Relaxed surfaces of Ag2MgSiS4 (Pmn21)

Miller indices refer to the conventional cell with roughly a = 7.8 Å, b = 6.9 Å, c = 6.5 Å. A slab's termination, or an adsorbate's site, needn't be the most stable one. Unless it was free, the lattice is the bulk crystal's, which may come from another functional.

A (010) slab (8 Ag, 4 Mg, 16 S and 4 Si atoms), relaxed in r2SCAN:
32
Lattice="6.5284 0 0 0 7.5573 0 0 0 25.9954" pbc="T T F"
S 0.64 1.744 7.069
S 0.64 5.814 7.069
Ag 2.963 1.939 7.727
Ag 2.963 5.618 7.727
Si 0.104 0 8.18
S 4.489 0 8.321
Mg 0.213 3.779 8.422
S 4.271 3.779 8.812
S 0.964 0 10.151
Mg 3.419 0 10.516
S 1.264 3.779 10.642
Si 3.387 3.779 10.759
Ag 0.012 1.775 11.713
Ag 0.012 5.782 11.713
S 4.024 2.031 11.82
S 4.024 5.526 11.82
S 0.76 1.748 14.175
S 0.76 5.81 14.175
Ag 3.276 2.004 14.282
Ag 3.276 5.554 14.282
Si 0.123 0 15.237
S 4.528 0 15.354
Mg 0.155 3.779 15.479
S 4.228 3.779 15.845
S 1.006 0 17.183
Mg 3.477 0 17.574
S 1.224 3.779 17.674
Si 3.368 3.779 17.815
Ag 6.227 1.839 18.268
Ag 6.227 5.718 18.268
S 3.904 2.035 18.926
S 3.904 5.522 18.926

A (120) slab (16 Ag, 8 Mg, 32 S and 8 Si atoms), relaxed in r2SCAN with the first 24 atoms held:
64
Lattice="6.5284 0 0 0 16.6648 0 0 0 28.1637" pbc="T T F"
S 0.711 5.784 11.946
Ag 3.225 5.58 12.046
Si 0.067 7.817 12.177
S 4.47 7.837 12.22
S 1.206 12.255 12.761
Si 3.332 12.275 12.804
Ag 6.49 14.512 12.935
S 3.975 14.308 13.035
Ag 3.225 2.307 13.566
S 0.711 2.099 13.658
S 0.909 8.64 13.949
Mg 0.103 4.488 13.98
S 4.174 4.597 14.215
Mg 3.367 8.749 14.184
S 3.975 11.139 14.506
Ag 6.49 10.931 14.598
S 0.711 15.595 15.129
Ag 3.225 15.39 15.229
Si 0.067 0.963 15.36
S 4.47 0.983 15.403
S 1.206 5.4 15.944
Si 3.332 5.42 15.987
Ag 6.49 7.658 16.118
S 3.975 7.453 16.217
S 0.582 15.597 7.223
Ag 2.815 16.441 7.645
S 4.112 1.851 7.738
Mg 6.232 0.88 8.361
S 0.558 12.489 8.753
Si 0.017 14.521 8.977
S 4.402 14.771 9.001
Ag 2.912 12.789 9.283
S 1.121 2.56 9.359
Si 3.28 2.592 9.565
S 3.796 4.595 9.787
Ag 6.168 4.341 10.226
S 0.612 8.867 10.396
S 0.791 15.562 10.706
Mg 0.125 11.23 10.824
Ag 2.945 9.289 10.859
S 4.181 11.469 11.028
Mg 3.278 15.614 11.021
S 3.878 1.341 11.256
Ag 6.416 1.397 11.335
Ag 3.152 11.84 16.829
S 0.614 11.897 16.908
S 0.917 1.768 17.135
Mg 0.014 14.288 17.143
Mg 3.389 2.007 17.34
Ag 6.21 3.948 17.305
S 4.055 14.34 17.458
S 3.876 4.371 17.767
Ag 2.904 8.896 17.938
S 0.532 8.643 18.377
Si 0.015 10.646 18.599
S 4.385 10.678 18.805
Ag 6.176 0.448 18.881
S 1.138 15.131 19.162
Si 3.281 15.382 19.187
S 3.822 0.749 19.411
Mg 2.968 12.358 19.803
S 0.847 11.387 20.425
Ag 6.079 13.461 20.519
S 3.846 14.305 20.941

A (230) slab (24 Ag, 12 Mg, 48 S and 12 Si atoms), relaxed in r2SCAN with the first 40 atoms held:
96
Lattice="6.5284 0 0 0 26.6658 0 0 0 28.3194" pbc="T T F"
Ag 3.225 5.392 11.268
S 0.711 18.674 11.295
Mg 0.103 21.085 11.329
S 4.174 21.221 11.549
S 0.909 8.657 12.792
Mg 3.367 8.794 13.012
S 3.975 11.205 13.047
S 0.711 15.703 13.134
Si 0.067 17.749 13.12
Ag 6.49 24.487 13.073
Ag 3.225 2.324 13.167
Ag 6.49 11.009 13.163
S 4.47 17.774 13.16
S 1.206 22.225 13.17
Si 3.332 22.25 13.211
S 3.975 24.295 13.197
S 0.711 2.128 13.284
Mg 0.103 4.539 13.318
Ag 3.225 15.512 13.257
S 4.174 4.675 13.539
S 0.909 18.778 14.781
Mg 3.367 18.914 15.001
S 3.975 21.325 15.036
Si 0.067 1.203 15.109
S 4.47 1.228 15.149
Ag 6.49 7.941 15.062
S 0.711 25.823 15.123
S 1.206 5.679 15.159
Si 3.332 5.704 15.2
S 3.975 7.75 15.186
Ag 3.225 12.444 15.157
Ag 6.49 21.129 15.152
Ag 3.225 25.632 15.246
S 0.711 12.248 15.273
Mg 0.103 14.659 15.307
S 4.174 14.796 15.528
S 0.909 2.232 16.77
Mg 3.367 2.368 16.99
S 3.975 4.78 17.025
Ag 6.49 18.061 17.051
S 0.579 24.939 7.261
S 4.1 1.205 7.418
Ag 2.839 25.77 7.601
Mg 6.24 0.357 8.119
S 1.13 2.102 8.973
S 3.81 4.164 9.138
S 0.565 22.023 9.118
Si 0.016 24.065 9.121
S 4.398 24.281 9.137
Si 3.288 2.149 9.157
S 0.659 8.42 9.273
S 4.138 11.306 9.462
Ag 6.169 3.959 9.643
Ag 2.959 9.145 9.661
Ag 2.915 22.337 9.669
Mg 6.317 10.518 10.088
S 0.796 25.269 10.737
S 3.887 1.102 10.981
Mg 3.284 25.367 11.043
Ag 6.425 1.135 11.059
Si 0.076 7.575 11.135
S 1.192 12.168 11.095
S 0.734 5.555 11.208
S 4.473 7.673 11.16
Si 3.35 12.24 11.217
S 3.85 14.26 11.164
Ag 6.219 14.039 11.589
Ag 3.034 19.02 11.624
Ag 6.299 4.433 16.696
Ag 2.955 9.414 16.731
Si 0.086 11.213 17.102
S 3.998 17.898 17.111
S 0.586 9.193 17.156
S 4.456 11.286 17.225
S 1.208 15.781 17.159
Si 3.34 15.878 17.184
Ag 3.161 22.318 17.261
S 0.623 22.351 17.338
Mg 0.02 24.752 17.276
S 4.06 24.85 17.582
Mg 3.052 12.935 18.232
Ag 6.18 1.116 18.651
Ag 6.224 14.308 18.659
Ag 2.905 19.494 18.677
S 0.874 12.148 18.857
S 3.924 15.033 19.046
S 3.83 1.431 19.202
S 0.546 19.289 19.181
Si 0.024 21.304 19.163
S 1.133 25.838 19.182
Si 3.28 26.054 19.198
S 4.394 21.351 19.346
Mg 2.976 23.096 20.2
Ag 6.103 24.349 20.718
S 0.835 22.248 20.901
S 3.843 25.18 21.059

A (110) slab (8 Ag, 4 Mg, 16 S and 4 Si atoms), relaxed in r2SCAN with the first 14 atoms held:
32
Lattice="6.5284 0 0 0 10.3138 0 0 0 23.5648" pbc="T T F"
S 4.47 7.126 9.635
S 0.711 5.088 10.009
Ag 3.225 4.925 10.167
S 3.975 0.658 10.791
Ag 6.49 0.488 10.943
S 0.909 8.423 11.032
Mg 3.367 8.599 11.222
Mg 0.103 4.483 12.343
S 4.174 4.66 12.533
Ag 3.225 2.281 12.622
S 0.711 2.111 12.774
Ag 6.49 8.158 13.398
S 3.975 7.994 13.556
S 1.206 5.957 13.93
S 4.119 0.072 7.251
S 0.651 7.559 7.608
Ag 2.975 8.283 7.893
Mg 6.314 9.768 7.992
S 3.844 3.299 8.351
S 1.19 1.244 8.705
Si 3.348 1.327 8.799
Ag 6.21 3.167 8.801
Si 0.075 7.06 9.593
Si 3.339 6.022 13.972
Si 0.084 1.442 14.766
Ag 2.946 9.915 14.764
S 4.454 1.525 14.859
S 0.58 9.783 15.214
Mg 3.05 3.315 15.573
Ag 6.239 4.8 15.672
S 3.916 5.524 15.957
S 0.855 2.697 16.314

A (010) slab with O added as an adsorbate (8 Ag, 4 Mg, 1 O, 16 S and 4 Si atoms), relaxed in r2SCAN with the first 22 atoms held:
33
Lattice="6.5284 0 0 0 7.5573 0 0 0 25.9954" pbc="T T F"
S 0.64 1.744 5.819
S 0.64 5.814 5.819
Ag 2.963 1.939 6.477
Ag 2.963 5.618 6.477
Si 0.104 0 6.93
S 4.489 0 7.071
Mg 0.213 3.779 7.172
S 4.271 3.779 7.562
S 0.964 0 8.901
Mg 3.419 0 9.266
S 1.264 3.779 9.392
Si 3.387 3.779 9.509
Ag 0.012 1.775 10.463
Ag 0.012 5.782 10.463
S 4.024 2.031 10.57
S 4.024 5.526 10.57
S 0.76 1.748 12.925
S 0.76 5.81 12.925
Ag 3.276 2.004 13.032
Ag 3.276 5.554 13.032
Si 0.123 0 13.987
S 4.528 0 14.104
Mg 0.371 3.779 14.419
S 4.408 3.778 14.514
O 1.819 3.778 15.848
S 0.964 7.555 15.935
Mg 3.424 0.001 16.289
Si 3.423 3.779 16.392
Ag 5.996 1.606 17.043
Ag 5.996 5.945 17.043
S 0.665 3.777 17.181
S 3.668 2.058 17.619
S 3.666 5.499 17.619

A (010) slab with O added as an adsorbate (8 Ag, 4 Mg, 1 O, 16 S and 4 Si atoms), relaxed in r2SCAN with the first 22 atoms held:
33
Lattice="6.5284 0 0 0 7.5573 0 0 0 25.9954" pbc="T T F"
S 0.64 1.744 5.819
S 0.64 5.814 5.819
Ag 2.963 1.939 6.477
Ag 2.963 5.618 6.477
Si 0.104 0 6.93
S 4.489 0 7.071
Mg 0.213 3.779 7.172
S 4.271 3.779 7.562
S 0.964 0 8.901
Mg 3.419 0 9.266
S 1.264 3.779 9.392
Si 3.387 3.779 9.509
Ag 0.012 1.775 10.463
Ag 0.012 5.782 10.463
S 4.024 2.031 10.57
S 4.024 5.526 10.57
S 0.76 1.748 12.925
S 0.76 5.81 12.925
Ag 3.276 2.004 13.032
Ag 3.276 5.554 13.032
Si 0.123 0 13.987
S 4.528 0 14.104
Mg 0.259 3.779 14.267
S 4.332 3.786 14.604
S 0.967 7.537 15.926
Mg 3.422 0.135 16.284
S 1.433 3.813 16.432
Si 3.557 3.64 16.598
Ag 6.431 1.949 17.066
Ag 6.358 5.673 17.13
S 4.098 1.955 17.723
O 3.246 6.435 17.69
S 4.16 5.185 18.012

A (010) slab with O added as an adsorbate (8 Ag, 4 Mg, 1 O, 16 S and 4 Si atoms), relaxed in r2SCAN with the first 22 atoms held:
33
Lattice="6.5284 0 0 0 7.5573 0 0 0 25.9954" pbc="T T F"
S 0.64 1.744 5.819
S 0.64 5.814 5.819
Ag 2.963 1.939 6.477
Ag 2.963 5.618 6.477
Si 0.104 0 6.93
S 4.489 0 7.071
Mg 0.213 3.779 7.172
S 4.271 3.779 7.562
S 0.964 0 8.901
Mg 3.419 0 9.266
S 1.264 3.779 9.392
Si 3.387 3.779 9.509
Ag 0.012 1.775 10.463
Ag 0.012 5.782 10.463
S 4.024 2.031 10.57
S 4.024 5.526 10.57
S 0.76 1.748 12.925
S 0.76 5.81 12.925
Ag 3.276 2.004 13.032
Ag 3.276 5.554 13.032
Si 0.123 0 13.987
S 4.528 0 14.104
Mg 6.465 3.785 14.076
S 4.079 3.78 14.73
S 1.124 0.026 15.874
S 0.441 3.701 16.407
Mg 3.555 7.522 16.425
Si 3.486 3.883 16.809
O 1.913 4.322 16.853
Ag 6.18 6.113 17.054
Ag 6.055 1.493 17.178
S 3.755 2.03 17.82
S 4.051 5.605 17.952

A (010) slab with O added as an adsorbate (8 Ag, 4 Mg, 1 O, 16 S and 4 Si atoms), relaxed in r2SCAN with the first 22 atoms held:
33
Lattice="6.5284 0 0 0 7.5573 0 0 0 25.9954" pbc="T T F"
S 0.64 1.744 5.819
S 0.64 5.814 5.819
Ag 2.963 1.939 6.477
Ag 2.963 5.618 6.477
Si 0.104 0 6.93
S 4.489 0 7.071
Mg 0.213 3.779 7.172
S 4.271 3.779 7.562
S 0.964 0 8.901
Mg 3.419 0 9.266
S 1.264 3.779 9.392
Si 3.387 3.779 9.509
Ag 0.012 1.775 10.463
Ag 0.012 5.782 10.463
S 4.024 2.031 10.57
S 4.024 5.526 10.57
S 0.76 1.748 12.925
S 0.76 5.81 12.925
Ag 3.276 2.004 13.032
Ag 3.276 5.554 13.032
Si 0.123 0 13.987
S 4.528 0 14.104
Mg 0.104 3.775 14.227
S 4.182 3.822 14.709
S 1.069 7.519 15.884
S 1.109 3.463 16.438
Mg 3.558 7.498 16.362
Si 3.233 3.601 16.614
Ag 0.059 5.517 17.039
Ag 6.124 1.539 17.1
O 4.592 6.295 17.524
S 3.848 1.938 17.761
S 3.261 5.369 17.874

A (010) slab with S added as an adsorbate (8 Ag, 4 Mg, 17 S and 4 Si atoms), relaxed in r2SCAN with the first 22 atoms held:
33
Lattice="6.5284 0 0 0 7.5573 0 0 0 25.9954" pbc="T T F"
S 0.64 1.744 5.819
S 0.64 5.814 5.819
Ag 2.963 1.939 6.477
Ag 2.963 5.618 6.477
Si 0.104 0 6.93
S 4.489 0 7.071
Mg 0.213 3.779 7.172
S 4.271 3.779 7.562
S 0.964 0 8.901
Mg 3.419 0 9.266
S 1.264 3.779 9.392
Si 3.387 3.779 9.509
Ag 0.012 1.775 10.463
Ag 0.012 5.782 10.463
S 4.024 2.031 10.57
S 4.024 5.526 10.57
S 0.76 1.748 12.925
S 0.76 5.81 12.925
Ag 3.276 2.004 13.032
Ag 3.276 5.554 13.032
Si 0.123 0 13.987
S 4.528 0 14.104
Mg 0.074 3.774 14.14
S 4.192 3.722 14.675
S 1.081 0.068 15.871
S 1.12 4.084 16.292
Mg 3.594 0.073 16.435
Si 3.222 3.948 16.558
Ag 6.154 5.998 17.043
Ag 0.102 2.109 17.231
S 3.889 5.537 17.741
S 2.997 2.192 17.824
S 4.771 1.216 18.403

A (010) slab with S added as an adsorbate (8 Ag, 4 Mg, 17 S and 4 Si atoms), relaxed in r2SCAN with the first 22 atoms held:
33
Lattice="6.5284 0 0 0 7.5573 0 0 0 25.9954" pbc="T T F"
S 0.64 1.744 5.819
S 0.64 5.814 5.819
Ag 2.963 1.939 6.477
Ag 2.963 5.618 6.477
Si 0.104 0 6.93
S 4.489 0 7.071
Mg 0.213 3.779 7.172
S 4.271 3.779 7.562
S 0.964 0 8.901
Mg 3.419 0 9.266
S 1.264 3.779 9.392
Si 3.387 3.779 9.509
Ag 0.012 1.775 10.463
Ag 0.012 5.782 10.463
S 4.024 2.031 10.57
S 4.024 5.526 10.57
S 0.76 1.748 12.925
S 0.76 5.81 12.925
Ag 3.276 2.004 13.032
Ag 3.276 5.554 13.032
Si 0.123 0 13.987
S 4.528 0 14.104
Mg 0.089 3.775 14.214
S 4.169 3.797 14.661
S 1.114 0.127 15.865
S 1.087 3.798 16.407
Mg 3.568 7.524 16.371
Si 3.191 3.641 16.569
Ag 6.187 1.806 17.116
Ag 0.07 6.258 17.46
S 3.835 1.995 17.738
S 3.364 5.455 17.815
S 5.044 5.454 19.022

A (010) slab with S added as an adsorbate (8 Ag, 4 Mg, 17 S and 4 Si atoms), relaxed in r2SCAN with the first 22 atoms held:
33
Lattice="6.5284 0 0 0 7.5573 0 0 0 25.9954" pbc="T T F"
S 0.64 1.744 5.819
S 0.64 5.814 5.819
Ag 2.963 1.939 6.477
Ag 2.963 5.618 6.477
Si 0.104 0 6.93
S 4.489 0 7.071
Mg 0.213 3.779 7.172
S 4.271 3.779 7.562
S 0.964 0 8.901
Mg 3.419 0 9.266
S 1.264 3.779 9.392
Si 3.387 3.779 9.509
Ag 0.012 1.775 10.463
Ag 0.012 5.782 10.463
S 4.024 2.031 10.57
S 4.024 5.526 10.57
S 0.76 1.748 12.925
S 0.76 5.81 12.925
Ag 3.276 2.004 13.032
Ag 3.276 5.554 13.032
Si 0.123 0 13.987
S 4.528 0 14.104
Mg 6.508 3.779 14.163
S 4.082 3.778 14.71
S 1.317 7.55 15.784
S 1.035 3.773 16.321
Mg 4.032 0.001 16.547
Si 3.158 3.778 16.676
S 0.084 7.555 17.436
Ag 6.024 2.399 17.69
Ag 6.017 5.15 17.671
S 3.57 2.07 17.857
S 3.568 5.488 17.854

A (010) slab with S added as an adsorbate (8 Ag, 4 Mg, 17 S and 4 Si atoms), relaxed in r2SCAN with the first 22 atoms held:
33
Lattice="6.5284 0 0 0 7.5573 0 0 0 25.9954" pbc="T T F"
S 0.64 1.744 5.819
S 0.64 5.814 5.819
Ag 2.963 1.939 6.477
Ag 2.963 5.618 6.477
Si 0.104 0 6.93
S 4.489 0 7.071
Mg 0.213 3.779 7.172
S 4.271 3.779 7.562
S 0.964 0 8.901
Mg 3.419 0 9.266
S 1.264 3.779 9.392
Si 3.387 3.779 9.509
Ag 0.012 1.775 10.463
Ag 0.012 5.782 10.463
S 4.024 2.031 10.57
S 4.024 5.526 10.57
S 0.76 1.748 12.925
S 0.76 5.81 12.925
Ag 3.276 2.004 13.032
Ag 3.276 5.554 13.032
Si 0.123 0 13.987
S 4.528 0 14.104
Mg 0.108 3.78 14.129
S 4.293 3.778 14.608
S 0.988 7.549 15.946
S 1.459 3.766 16.145
Mg 3.468 0 16.341
Si 3.544 3.778 16.616
Ag 6.167 1.524 17.337
Ag 6.161 6.021 17.34
S 3.802 2.007 17.746
S 3.791 5.551 17.746
S 0.664 3.776 18.047

A (010) slab with S added as an adsorbate (8 Ag, 4 Mg, 17 S and 4 Si atoms, net moment 2 μB), relaxed in r2SCAN with the first 22 atoms held:
33
Lattice="6.5284 0 0 0 7.5573 0 0 0 25.9954" pbc="T T F"
S 0.64 1.744 5.819
S 0.64 5.814 5.819
Ag 2.963 1.939 6.477
Ag 2.963 5.618 6.477
Si 0.104 0 6.93
S 4.489 0 7.071
Mg 0.213 3.779 7.172
S 4.271 3.779 7.562
S 0.964 0 8.901
Mg 3.419 0 9.266
S 1.264 3.779 9.392
Si 3.387 3.779 9.509
Ag 0.012 1.775 10.463
Ag 0.012 5.782 10.463
S 4.024 2.031 10.57
S 4.024 5.526 10.57
S 0.76 1.748 12.925
S 0.76 5.81 12.925
Ag 3.276 2.004 13.032
Ag 3.276 5.554 13.032
Si 0.123 0 13.987
S 4.528 0 14.104
Mg 0.15 3.779 14.277
S 4.215 3.779 14.582
S 1.076 0 15.884
Mg 3.537 0.001 16.335
S 1.218 3.778 16.499
Si 3.413 3.779 16.572
Ag 0.023 1.766 17.552
S 4.013 2.047 17.645
S 4.013 5.511 17.644
Ag 0.025 5.792 17.551
S 0.448 0 19.132
